Relaxed point defects in Mg3Sn3Ga8Al2P16 (P23)

Each is one defect in a periodic cell, named by the atoms that it adds and removes. Nearby atoms may have rearranged, and its site needn't be the most stable one. Unless it was free, the lattice is the bulk crystal's, which may come from another functional.

P in place of one Al atom (Al3Ga16Mg6P33Sn6, charge +1, atomic moments summing to 0.5 μB), loosely relaxed in r2SCAN:
64
Lattice="11.2025 0 0 0 11.2025 0 0 0 11.2025" pbc="T T T"
Mg 5.602 2.788 0.002
Sn 2.745 5.582 0.039
P 1.28 1.325 1.331
P 7.142 1.386 1.375
P 9.816 4.063 1.371
P 1.367 7.151 1.406
P 4.052 9.837 1.364
P 9.758 9.765 1.38
P 6.963 6.972 1.524
P 4.226 4.21 1.646
Ga 11.149 11.152 2.693
Sn 5.583 0.022 2.764
Ga 8.417 2.792 2.791
Mg 0.017 5.572 2.778
Ga 2.791 8.431 2.795
Al 8.372 8.374 2.796
P 2.928 2.87 2.876
Ga 5.642 5.639 2.946
P 9.82 1.365 4.053
P 1.374 9.839 4.058
P 4.22 1.659 4.221
P 1.663 4.174 4.171
P 7.033 4.208 4.215
P 4.206 7.03 4.203
P 9.684 6.976 4.213
P 6.959 9.686 4.201
Mg 2.8 0.01 5.579
Sn 0.025 2.751 5.576
Ga 2.946 5.622 5.618
Ga 8.342 5.616 5.611
Ga 5.609 8.342 5.611
Sn 11.198 8.418 5.594
Mg 8.394 11.196 5.589
Ga 5.641 2.946 5.651
P 9.701 4.211 6.949
P 1.531 6.971 6.95
P 6.966 1.517 6.976
P 4.207 4.211 7.036
P 7.012 7.016 7.005
P 4.219 9.676 6.983
P 1.396 1.367 7.134
P 9.81 9.825 7.127
Ga 5.617 5.614 8.339
Sn 5.583 0.008 8.422
Ga 2.787 2.793 8.423
Al 8.395 2.799 8.359
Mg 0.016 5.586 8.387
Al 2.814 8.363 8.383
Ga 8.414 8.414 8.416
Ga 11.195 11.188 8.477
P 6.99 4.214 9.662
P 4.2 6.941 9.698
P 4.049 1.39 9.842
P 9.77 1.386 9.763
P 1.364 4.049 9.836
P 9.828 7.114 9.808
P 1.393 9.769 9.776
P 7.116 9.812 9.819
Ga 11.141 2.695 11.17
Sn 8.399 5.602 11.198
Mg 5.586 8.393 11.199
Ga 11.189 8.475 11.192
Ga 2.684 11.19 11.177
Ga 8.47 11.191 11.184

Mg in place of one P atom (Al4Ga16Mg7P31Sn6, charge +1), loosely relaxed in r2SCAN:
64
Lattice="11.2025 0 0 0 11.2025 0 0 0 11.2025" pbc="T T T"
Ga 8.459 0.049 0.038
Ga 2.751 0.07 0.027
Mg 5.603 2.815 0.001
Ga 11.194 2.783 0.006
Sn 8.36 5.559 0.04
Ga 11.174 8.538 0.014
P 1.377 7.16 1.314
P 7.114 1.404 1.42
P 1.391 1.457 1.382
P 9.816 4.055 1.426
P 4.118 9.849 1.362
P 9.762 9.829 1.396
P 4.201 4.243 1.501
P 6.914 6.998 1.481
Ga 0.011 0.033 2.682
Mg 0.068 5.591 2.741
Ga 2.807 8.425 2.711
Al 2.837 2.815 2.8
Al 8.356 8.358 2.767
Ga 8.405 2.744 2.867
Ga 5.581 5.598 2.868
Sn 5.65 11.195 2.872
P 1.419 9.834 3.932
P 9.653 6.892 4.06
P 9.825 1.294 4.156
P 4.218 1.531 4.229
P 1.553 4.224 4.198
P 6.984 4.199 4.198
P 4.179 7.022 4.163
P 7.086 9.667 4.292
Sn 10.984 8.59 5.324
Ga 8.333 5.622 5.547
Sn 11.195 2.839 5.57
Ga 5.621 2.851 5.599
Ga 2.862 5.626 5.59
Ga 5.593 8.34 5.554
Mg 2.764 11.174 5.552
Mg 8.746 10.89 5.937
P 7.063 1.457 6.931
P 9.647 4.243 6.947
P 1.416 7.13 6.853
P 4.236 9.7 6.945
P 4.192 4.198 6.99
P 6.989 7.024 6.965
P 1.352 1.389 7.095
Mg 10.856 8.801 8.048
Mg 0.001 5.611 8.317
Ga 5.58 5.609 8.302
Al 2.805 8.422 8.297
Sn 5.561 0.068 8.37
Ga 2.759 2.819 8.398
Al 8.354 2.847 8.35
Ga 11.091 0.246 8.52
Ga 8.139 8.443 8.515
P 6.962 4.242 9.646
P 4.162 6.99 9.59
P 1.367 9.866 9.743
P 4.044 1.437 9.807
P 1.343 4.107 9.785
P 9.765 7.175 9.785
P 9.717 1.52 9.857
P 7.032 9.921 9.881
Mg 5.529 8.382 11.144
Sn 2.784 5.615 11.158

Mg in place of one P atom (Al4Ga16Mg7P31Sn6, charge +3), loosely relaxed in r2SCAN:
64
Lattice="11.2025 0 0 0 11.2025 0 0 0 11.2025" pbc="T T T"
Mg 5.616 2.808 0.024
Sn 2.8 5.612 0.025
Sn 8.4 5.561 0.004
Mg 5.602 8.348 0.009
Ga 11.193 8.482 0.016
Ga 2.751 11.198 0.034
Ga 0.124 2.774 0.067
Ga 8.531 11.179 0.077
P 7.134 1.345 1.368
P 1.448 1.382 1.426
P 9.857 4.068 1.369
P 1.342 7.122 1.379
P 4.034 9.756 1.38
P 9.815 9.772 1.421
P 4.223 4.226 1.531
P 7.01 6.961 1.526
Ga 8.425 2.795 2.74
Ga 0.047 11.172 2.712
Al 2.84 2.819 2.823
Al 8.416 8.341 2.813
Ga 2.703 8.391 2.845
Sn 5.559 11.161 2.758
Ga 5.589 5.604 2.869
Mg 11.185 5.642 2.867
P 9.913 1.432 4.003
P 1.296 9.817 4.136
P 4.251 1.514 4.209
P 1.544 4.222 4.21
P 7.032 4.188 4.156
P 4.168 6.989 4.184
P 6.923 9.581 4.163
P 9.679 7.058 4.316
Mg 8.142 0.228 5.108
Ga 5.609 2.898 5.536
Ga 8.347 5.581 5.549
Mg 2.841 11.146 5.533
Sn 0.017 2.849 5.598
Ga 2.814 5.652 5.589
Ga 5.546 8.295 5.586
Sn 10.949 8.664 5.837
P 6.933 6.902 6.937
P 7.054 1.444 7.032
P 4.2 4.196 6.971
P 9.671 4.227 6.969
P 1.453 7.09 6.962
P 4.212 9.635 6.975
P 1.493 1.424 7.058
Mg 8.831 10.892 8.047
Ga 5.559 5.542 8.342
Mg 0.066 5.573 8.341
Ga 2.869 2.817 8.421
Al 8.41 2.876 8.388
Al 2.815 8.344 8.371
Sn 5.504 11.176 8.399
Ga 8.175 7.99 8.558
Ga 0.417 0.271 8.698
P 6.98 4.202 9.672
P 4.221 6.959 9.663
P 7.214 9.814 9.732
P 9.822 1.402 9.789
P 1.423 4.067 9.803
P 9.876 7.074 9.805
P 1.444 9.757 9.818
P 4.084 1.384 9.858

Mg in place of one P atom (Al4Ga16Mg7P31Sn6, charge +5), relaxed in r2SCAN:
64
Lattice="11.2025 0 0 0 11.2025 0 0 0 11.2025" pbc="T T T"
Ga 2.701 0.036 0.007
Ga 0 2.719 0.019
Sn 8.415 5.639 0.038
Ga 0.081 8.517 0.023
Ga 8.588 0.032 0.09
Sn 2.701 5.497 0.13
Mg 5.544 8.386 0.188
P 7.141 1.397 1.304
P 1.395 1.406 1.41
P 9.821 4.079 1.369
P 1.367 7.147 1.411
P 9.835 9.764 1.418
P 4.027 9.873 1.395
P 4.264 4.163 1.508
P 6.983 6.957 1.555
Sn 5.575 0.09 2.737
Ga 8.455 2.735 2.73
Ga 0.024 11.196 2.722
Al 2.82 2.783 2.8
Ga 5.617 5.555 2.837
Mg 11.165 5.618 2.824
Ga 2.757 8.438 2.768
Al 8.391 8.374 2.766
P 9.831 1.351 4.044
P 6.976 4.105 4.124
P 4.138 6.921 4.106
P 7.004 9.733 4.122
P 1.372 9.797 4.086
P 4.212 1.522 4.239
P 1.535 4.215 4.174
P 9.606 7.03 4.282
Ga 5.303 8.596 5.108
Ga 8.61 5.23 5.269
Sn 0.066 2.739 5.537
Mg 8.387 0.024 5.571
Ga 5.598 2.849 5.586
Ga 2.819 5.585 5.576
Sn 0.014 8.394 5.626
Mg 2.817 11.162 5.575
P 6.999 1.553 6.946
P 4.102 4.111 6.941
P 9.74 4.161 6.95
P 1.537 6.972 6.957
P 4.349 9.563 7.034
P 1.415 1.335 7.106
P 9.877 9.924 7.099
Al 8.432 2.769 8.336
Mg 0.035 5.578 8.346
Sn 5.615 0.154 8.411
Ga 2.728 2.745 8.416
Mg 5.893 8.153 8.399
Al 2.709 8.368 8.394
Ga 0.045 0.07 8.506
Ga 5.21 5.182 8.6
Ga 8.915 8.804 8.798
P 7.091 4.331 9.539
P 4.144 6.958 9.723
P 4.053 1.422 9.843
P 9.797 1.413 9.8
P 1.357 4.057 9.811
P 1.425 9.831 9.79
P 9.942 7.093 9.869
P 7.086 9.816 9.856
Mg 5.675 2.852 11.107

Mg in place of one P atom (Al4Ga16Mg7P31Sn6, charge -1), loosely relaxed in r2SCAN:
64
Lattice="11.2025 0 0 0 11.2025 0 0 0 11.2025" pbc="T T T"
Mg 5.624 2.816 0.013
Sn 2.776 5.619 0.001
Mg 5.572 8.348 0.041
Ga 8.475 0.049 0.13
Ga 0.022 2.786 0.107
P 1.334 7.18 1.306
P 4.064 9.837 1.348
P 1.426 1.401 1.425
P 7.121 1.412 1.442
P 9.82 4.127 1.436
P 9.812 9.78 1.409
P 4.211 4.223 1.523
P 6.988 6.95 1.534
Ga 0.059 11.158 2.738
Al 2.846 2.793 2.824
Ga 8.44 2.771 2.843
Mg 0.022 5.676 2.825
Al 8.43 8.312 2.816
Ga 2.743 8.442 2.752
Sn 5.621 11.165 2.822
Ga 5.6 5.577 2.886
P 9.856 1.314 4.116
P 4.159 6.994 4.143
P 1.365 9.761 4.084
P 4.259 1.506 4.235
P 7.002 4.144 4.205
P 1.551 4.223 4.182
P 7.026 9.615 4.222
P 9.703 6.981 4.261
Ga 8.322 5.584 5.542
Sn 0.036 2.816 5.59
Ga 5.645 2.819 5.635
Ga 2.866 5.608 5.598
Ga 5.581 8.269 5.555
Mg 2.814 11.148 5.551
Mg 8.669 10.878 5.655
Sn 10.99 8.632 5.86
P 6.908 6.889 6.928
P 1.515 7.012 6.935
P 7.11 1.379 7.021
P 4.215 4.164 7.004
P 9.675 4.221 6.958
P 4.239 9.637 6.975
P 1.489 1.446 7.074
Ga 8.409 8.436 7.964
Ga 0.013 11.155 8.108
Ga 5.58 5.56 8.321
Ga 2.793 2.833 8.42
Al 8.436 2.854 8.427
Mg 0.014 5.634 8.368
Al 2.804 8.349 8.364
Mg 8.699 10.974 8.455
Sn 5.519 11.183 8.466
P 6.992 4.222 9.671
P 4.222 6.957 9.662
P 9.764 7.216 9.68
P 1.388 9.831 9.678
P 4.049 1.436 9.847
P 1.359 4.087 9.83
P 9.842 1.492 9.89
P 7.07 9.827 9.925
Ga 11.172 8.529 11.08
Ga 2.68 0.006 11.154
Sn 8.431 5.649 11.153

Mg in place of one P atom (Al4Ga16Mg7P31Sn6, charge -3), loosely relaxed in r2SCAN:
64
Lattice="11.2025 0 0 0 11.2025 0 0 0 11.2025" pbc="T T T"
Ga 11.2 2.731 0.006
Mg 5.588 2.846 0.006
Ga 2.723 11.182 0
Sn 2.698 5.715 0.05
Ga 0.006 8.472 0.051
P 7.138 1.419 1.345
P 4.076 9.762 1.314
P 1.406 1.398 1.4
P 9.811 4.062 1.404
P 9.795 9.827 1.386
P 4.14 4.228 1.502
P 7.007 6.957 1.525
P 1.201 7.113 1.552
Sn 5.593 0.009 2.705
Ga 11.18 0.033 2.731
Al 2.782 2.822 2.821
Ga 2.746 8.402 2.767
Al 8.45 8.384 2.796
Ga 8.331 2.844 2.86
Ga 5.595 5.527 2.863
Mg 11.012 5.594 3.013
P 9.819 1.408 4.094
P 4.146 6.982 4.108
P 6.984 9.714 4.092
P 1.425 9.879 4.056
P 4.236 1.52 4.168
P 1.485 4.178 4.264
P 7.047 4.323 4.281
P 9.499 7.034 4.411
Ga 5.84 8.076 5.359
Ga 5.646 2.888 5.521
Sn 0.019 8.427 5.537
Ga 2.886 5.574 5.586
Mg 2.89 11.186 5.596
Mg 8.413 11.152 5.583
Sn 11.142 2.814 5.753
Ga 7.689 6.339 6.289
P 9.512 4.323 6.894
P 7.012 1.531 6.963
P 4.195 4.115 6.966
P 1.539 6.981 6.953
P 4.301 9.63 6.969
P 1.469 1.311 7.142
P 9.934 9.868 7.127
Mg 6.05 8.045 7.979
Ga 5.831 5.449 8.066
Ga 8.618 8.217 8.19
Al 8.491 2.821 8.35
Mg 11.173 5.51 8.324
Sn 5.631 0.047 8.417
Ga 2.803 2.774 8.417
Al 2.867 8.325 8.384
Ga 0.09 11.178 8.508
P 4.311 6.817 9.561
P 7.036 4.142 9.669
P 7.212 9.769 9.742
P 9.845 1.382 9.787
P 1.387 4.069 9.827
P 9.924 7.105 9.844
P 1.456 9.728 9.821
P 4.079 1.383 9.857
Mg 5.634 8.326 11.149
Ga 8.465 0.021 11.184
Sn 8.425 5.587 11.17

Mg in place of one P atom (Al4Ga16Mg7P31Sn6, charge +2, atomic moments summing to 0.5 μB), loosely relaxed in r2SCAN:
64
Lattice="11.2025 0 0 0 11.2025 0 0 0 11.2025" pbc="T T T"
Ga 8.469 0.025 0.015
Ga 0.002 2.785 0.002
Sn 8.331 5.536 0.049
Ga 11.161 8.527 0.049
Ga 2.774 0.083 0.056
P 1.365 7.155 1.333
P 7.119 1.388 1.385
P 1.391 1.456 1.387
P 9.813 4.056 1.414
P 4.104 9.837 1.367
P 9.757 9.83 1.401
P 4.201 4.246 1.5
P 6.918 7 1.49
Ga 0.007 0.035 2.673
Ga 2.788 8.422 2.733
Sn 5.627 0.009 2.84
Al 2.823 2.835 2.798
Ga 8.394 2.751 2.83
Mg 0.03 5.608 2.764
Al 8.355 8.363 2.767
Ga 5.571 5.603 2.867
P 1.395 9.851 3.956
P 9.829 1.326 4.109
P 9.647 6.948 4.119
P 4.215 1.548 4.209
P 1.533 4.235 4.201
P 6.991 4.204 4.178
P 4.163 7.019 4.17
P 7.031 9.656 4.243
Sn 10.987 8.622 5.402
Ga 8.328 5.609 5.544
Mg 2.799 11.176 5.532
Sn 11.187 2.84 5.567
Ga 5.609 2.872 5.575
Ga 2.852 5.623 5.587
Ga 5.578 8.333 5.55
Mg 8.555 11.037 5.722
P 7.027 1.492 6.937
P 9.644 4.237 6.944
P 6.959 6.982 6.946
P 1.414 7.135 6.878
P 4.238 9.695 6.939
P 4.191 4.206 6.984
P 1.409 1.41 7.067
Mg 10.909 8.749 8.172
Al 8.362 2.842 8.344
Mg 0.008 5.579 8.318
Ga 5.561 5.6 8.314
Al 2.835 8.41 8.301
Sn 5.564 0.053 8.363
Ga 2.792 2.833 8.401
Ga 8.098 8.283 8.543
Ga 0.115 0.328 8.632
P 6.959 4.227 9.637
P 4.17 6.991 9.613
P 4.054 1.422 9.806
P 9.738 1.494 9.831
P 1.361 4.101 9.787
P 9.777 7.127 9.806
P 1.404 9.839 9.779
P 7.084 9.896 9.819
Mg 5.553 8.402 11.143
Mg 5.598 2.815 11.2
Sn 2.781 5.619 11.173

Mg in place of one P atom (Al4Ga16Mg7P31Sn6, charge +4, atomic moments summing to 0.3 μB), relaxed in r2SCAN:
64
Lattice="11.2025 0 0 0 11.2025 0 0 0 11.2025" pbc="T T T"
Ga 2.704 0.02 0.013
Ga 0.001 2.72 0.014
Sn 8.407 5.622 0.024
Ga 0.063 8.514 0.026
Ga 8.549 0.027 0.068
Sn 2.727 5.534 0.09
Mg 5.557 8.384 0.123
P 7.13 1.383 1.337
P 1.395 1.404 1.407
P 9.823 4.078 1.371
P 1.372 7.146 1.407
P 9.816 9.774 1.411
P 4.044 9.851 1.388
P 4.241 4.191 1.523
P 6.98 6.965 1.543
Ga 8.448 2.742 2.734
Ga 0.013 11.197 2.717
Sn 5.577 0.051 2.766
Al 2.811 2.791 2.801
Ga 5.606 5.582 2.847
Mg 11.182 5.61 2.813
Ga 2.767 8.435 2.775
Al 8.384 8.376 2.772
P 9.825 1.356 4.048
P 6.973 4.122 4.124
P 4.147 6.943 4.138
P 1.371 9.805 4.077
P 4.212 1.526 4.228
P 1.532 4.215 4.189
P 6.999 9.698 4.166
P 9.629 7.025 4.263
Ga 8.595 5.262 5.284
Ga 5.361 8.528 5.253
Mg 8.39 0.014 5.578
Sn 0.046 2.752 5.551
Ga 5.598 2.853 5.582
Ga 2.836 5.583 5.584
Sn 0.019 8.399 5.625
Mg 2.808 11.179 5.573
P 4.134 4.131 6.949
P 6.997 1.551 6.95
P 9.716 4.176 6.965
P 1.545 6.978 6.963
P 4.284 9.63 7.044
P 1.407 1.354 7.11
P 9.882 9.92 7.106
Mg 5.987 8.09 8.215
Sn 5.606 0.147 8.419
Ga 2.739 2.769 8.413
Al 8.423 2.771 8.354
Mg 0.031 5.589 8.351
Al 2.734 8.372 8.405
Ga 0.05 0.061 8.515
Ga 5.343 5.274 8.508
Ga 8.823 8.733 8.717
P 7.059 4.243 9.616
P 4.176 6.956 9.694
P 4.037 1.419 9.844
P 9.8 1.407 9.803
P 1.359 4.068 9.811
P 1.421 9.82 9.8
P 7.084 9.828 9.844
P 9.919 7.098 9.862
Mg 5.629 2.826 11.16

Mg in place of one P atom (Al4Ga16Mg7P31Sn6, charge -2, atomic moments summing to 0.5 μB), loosely relaxed in r2SCAN:
64
Lattice="11.2025 0 0 0 11.2025 0 0 0 11.2025" pbc="T T T"
Ga 8.475 0.008 0.006
Ga 11.198 2.732 0.014
Sn 2.736 5.644 0.047
Ga 0.028 8.481 0.024
Ga 2.723 11.188 0
P 4.08 9.781 1.324
P 1.41 1.401 1.401
P 7.136 1.413 1.359
P 9.812 4.077 1.402
P 9.82 9.814 1.395
P 4.166 4.194 1.515
P 7.004 6.957 1.531
P 1.266 7.115 1.486
Sn 5.587 0.015 2.725
Ga 11.198 0.034 2.736
Al 2.777 2.809 2.834
Ga 2.758 8.41 2.758
Al 8.445 8.387 2.795
Ga 8.339 2.853 2.85
Ga 5.597 5.525 2.862
Mg 11.034 5.633 2.97
P 9.814 1.418 4.083
P 4.142 6.974 4.097
P 7.001 9.724 4.099
P 1.426 9.861 4.063
P 4.215 1.502 4.195
P 1.481 4.207 4.244
P 7.024 4.309 4.28
P 9.492 7.031 4.42
Ga 5.839 8.08 5.301
Ga 5.63 2.873 5.525
Ga 2.885 5.578 5.585
Sn 0.014 8.428 5.555
Mg 2.875 11.16 5.635
Mg 8.42 11.171 5.589
Sn 11.106 2.87 5.704
Ga 7.643 6.356 6.212
P 7.012 1.535 6.968
P 4.178 4.106 6.96
P 9.498 4.343 6.961
P 1.543 6.98 6.953
P 4.371 9.559 6.952
P 1.408 1.361 7.119
P 9.934 9.887 7.126
Mg 6.089 7.989 8.002
Ga 5.804 5.399 8.088
Ga 8.629 8.272 8.22
Mg 11.188 5.536 8.346
Sn 5.645 0.034 8.409
Ga 2.789 2.771 8.399
Al 8.468 2.81 8.382
Al 2.869 8.324 8.377
Ga 0.08 11.198 8.506
P 4.295 6.83 9.584
P 7.023 4.136 9.693
P 4.065 1.367 9.822
P 9.838 1.38 9.804
P 1.386 4.061 9.821
P 9.92 7.116 9.844
P 1.467 9.75 9.801
P 7.209 9.773 9.758
Mg 5.58 2.804 11.197
Sn 8.422 5.598 11.171
Mg 5.63 8.34 11.175

Ga in place of one Mg atom (Al4Ga17Mg5P32Sn6, charge -1), relaxed in r2SCAN:
64
Lattice="11.2025 0 0 0 11.2025 0 0 0 11.2025" pbc="T T T"
Ga 2.691 0.02 0.013
Mg 5.611 2.821 0.025
Sn 8.382 5.625 0.007
Mg 5.607 8.415 0.009
Ga 0.045 8.461 0.02
P 1.442 7.084 1.336
P 1.383 1.426 1.426
P 7.155 1.365 1.357
P 9.812 4.086 1.377
P 4.059 9.839 1.379
P 9.837 9.768 1.436
P 4.256 4.158 1.644
P 6.964 6.985 1.572
Ga 11.192 0.008 2.734
Sn 5.596 0.007 2.797
Ga 8.403 2.792 2.777
Mg 0.03 5.616 2.768
Ga 2.796 8.393 2.767
Al 8.413 8.387 2.827
Al 2.798 2.821 2.851
Ga 5.591 5.578 2.931
P 9.806 1.38 4.073
P 1.414 9.858 4.102
P 1.519 4.234 4.237
P 6.982 4.167 4.218
P 4.184 7.01 4.211
P 9.686 6.974 4.219
P 6.98 9.678 4.211
P 4.162 1.51 4.273
Ga 2.863 11.147 5.506
Mg 8.365 0.022 5.618
Sn 0.004 2.789 5.596
Ga 5.562 2.885 5.642
Ga 2.864 5.614 5.622
Ga 8.34 5.564 5.585
Ga 5.594 8.34 5.579
Sn 11.167 8.438 5.597
P 4.169 9.752 6.91
P 1.468 1.279 7.031
P 6.939 1.534 7.031
P 4.183 4.219 7.038
P 9.67 4.199 7.002
P 1.512 7.024 6.979
P 7.012 7.024 6.978
P 9.802 9.85 7.144
Ga 5.607 5.659 8.315
Ga 2.774 2.771 8.399
Al 8.388 2.816 8.418
Mg 11.181 5.612 8.393
Al 2.816 8.449 8.359
Ga 8.403 8.412 8.411
Ga 0.022 11.19 8.47
Sn 5.555 11.188 8.458
P 4.272 7.128 9.585
P 6.967 4.246 9.671
P 9.81 1.403 9.789
P 1.298 4.031 9.769
P 9.822 7.151 9.834
P 1.409 9.807 9.797
P 7.124 9.814 9.826
P 4.048 1.41 9.857
Sn 2.935 5.513 11.088
Ga 11.176 2.728 11.191
Ga 8.539 11.146 11.176

Sn in place of one Ga atom (Al4Ga15Mg6P32Sn7, charge -1), relaxed in r2SCAN:
64
Lattice="11.2025 0 0 0 11.2025 0 0 0 11.2025" pbc="T T T"
Ga 2.734 0.011 0.01
Ga 0.006 2.742 0.006
Mg 5.615 2.807 0.001
Sn 2.755 5.606 0.016
Sn 8.4 5.6 0.094
Ga 0.053 8.515 0.139
P 7.133 1.329 1.34
P 4.123 9.807 1.314
P 1.407 1.419 1.406
P 9.82 4.046 1.423
P 9.785 9.82 1.449
P 4.201 4.225 1.526
P 1.387 7.129 1.453
P 6.959 7.002 1.576
Ga 0.013 0.022 2.73
Ga 2.848 8.403 2.735
Sn 5.578 0.003 2.787
Ga 8.409 2.736 2.754
Al 2.793 2.829 2.817
Ga 5.575 5.597 2.889
Mg 11.154 5.622 2.852
Al 8.372 8.41 2.851
P 1.458 9.843 4.001
P 9.825 1.39 4.067
P 4.207 1.548 4.21
P 1.497 4.213 4.242
P 6.99 4.154 4.154
P 4.134 6.987 4.168
P 6.924 9.673 4.246
P 9.643 7.034 4.284
Mg 2.804 0.017 5.596
Mg 8.341 0.071 5.559
Sn 11.164 2.808 5.645
Ga 5.582 2.888 5.604
Ga 2.839 5.609 5.618
Ga 8.242 5.588 5.582
Ga 5.463 8.313 5.554
Sn 0.039 8.502 5.571
P 6.728 6.879 6.855
P 6.956 1.558 7.012
P 4.158 4.183 7.004
P 9.621 4.254 6.997
P 1.502 7.024 6.985
P 4.186 9.682 7.004
P 10.004 10.152 6.983
P 1.42 1.42 7.137
Sn 8.787 8.099 8.044
Ga 5.509 5.571 8.323
Ga 2.842 2.766 8.407
Al 8.375 2.835 8.412
Mg 11.187 5.616 8.411
Al 2.787 8.401 8.413
Sn 5.647 11.147 8.422
Ga 0.07 0.101 8.522
P 6.981 4.271 9.688
P 4.181 6.977 9.686
P 7.28 9.704 9.692
P 4.106 1.357 9.836
P 9.798 1.436 9.811
P 1.398 4.051 9.798
P 1.39 9.811 9.836
P 9.998 7.028 10.098
Mg 5.688 8.39 11.12
Ga 8.495 11.146 11.15

Sn in place of one Al atom (Al3Ga16Mg6P32Sn7, charge -1), relaxed in r2SCAN:
64
Lattice="11.2025 0 0 0 11.2025 0 0 0 11.2025" pbc="T T T"
Ga 8.434 0.01 0.004
Mg 5.58 2.831 0.018
Sn 8.371 5.625 0
Mg 5.545 8.427 0.019
P 1.121 1.269 1.282
P 7.1 1.39 1.409
P 9.786 4.089 1.378
P 4.387 4.518 1.426
P 1.344 7.177 1.407
P 9.726 9.762 1.385
P 4.042 9.884 1.415
P 7.001 7.052 1.526
Sn 3.215 2.427 2.455
Ga 11.064 11.156 2.703
Ga 8.388 2.81 2.8
Mg 0.088 5.514 2.801
Al 8.442 8.342 2.809
Ga 2.767 8.461 2.806
Ga 5.653 5.744 2.911
Sn 5.631 11.181 2.888
P 9.781 1.39 4.082
P 1.694 4.077 4.083
P 1.322 9.858 4.076
P 6.989 4.237 4.213
P 9.722 6.924 4.204
P 4.182 7.05 4.218
P 7.047 9.605 4.232
P 4.39 1.393 4.534
Sn 0.058 2.813 5.529
Ga 2.889 5.537 5.534
Ga 8.341 5.609 5.61
Ga 5.611 8.333 5.62
Sn 11.18 8.393 5.603
Mg 8.384 11.2 5.619
Ga 5.666 2.912 5.698
Mg 2.757 11.155 5.668
P 9.708 4.217 6.945
P 1.541 6.951 6.92
P 7.017 1.538 7.037
P 4.195 4.208 7.034
P 7.007 7.005 7.011
P 4.233 9.665 7.001
P 1.353 1.395 7.146
P 9.8 9.816 7.14
Ga 5.602 5.61 8.338
Al 2.801 8.366 8.335
Sn 5.56 0.043 8.423
Ga 2.766 2.803 8.434
Al 8.432 2.822 8.372
Mg 0.017 5.598 8.381
Ga 8.393 8.417 8.431
Ga 11.174 0.002 8.486
P 4.204 7.022 9.633
P 7.001 4.212 9.653
P 9.743 1.401 9.773
P 9.82 7.122 9.811
P 1.382 9.755 9.75
P 7.088 9.831 9.825
P 4.022 1.405 9.867
P 1.368 4.089 9.864
Ga 11.097 2.72 11.166
Sn 2.784 5.701 11.199
Ga 11.172 8.492 11.197
Ga 2.627 11.191 11.191
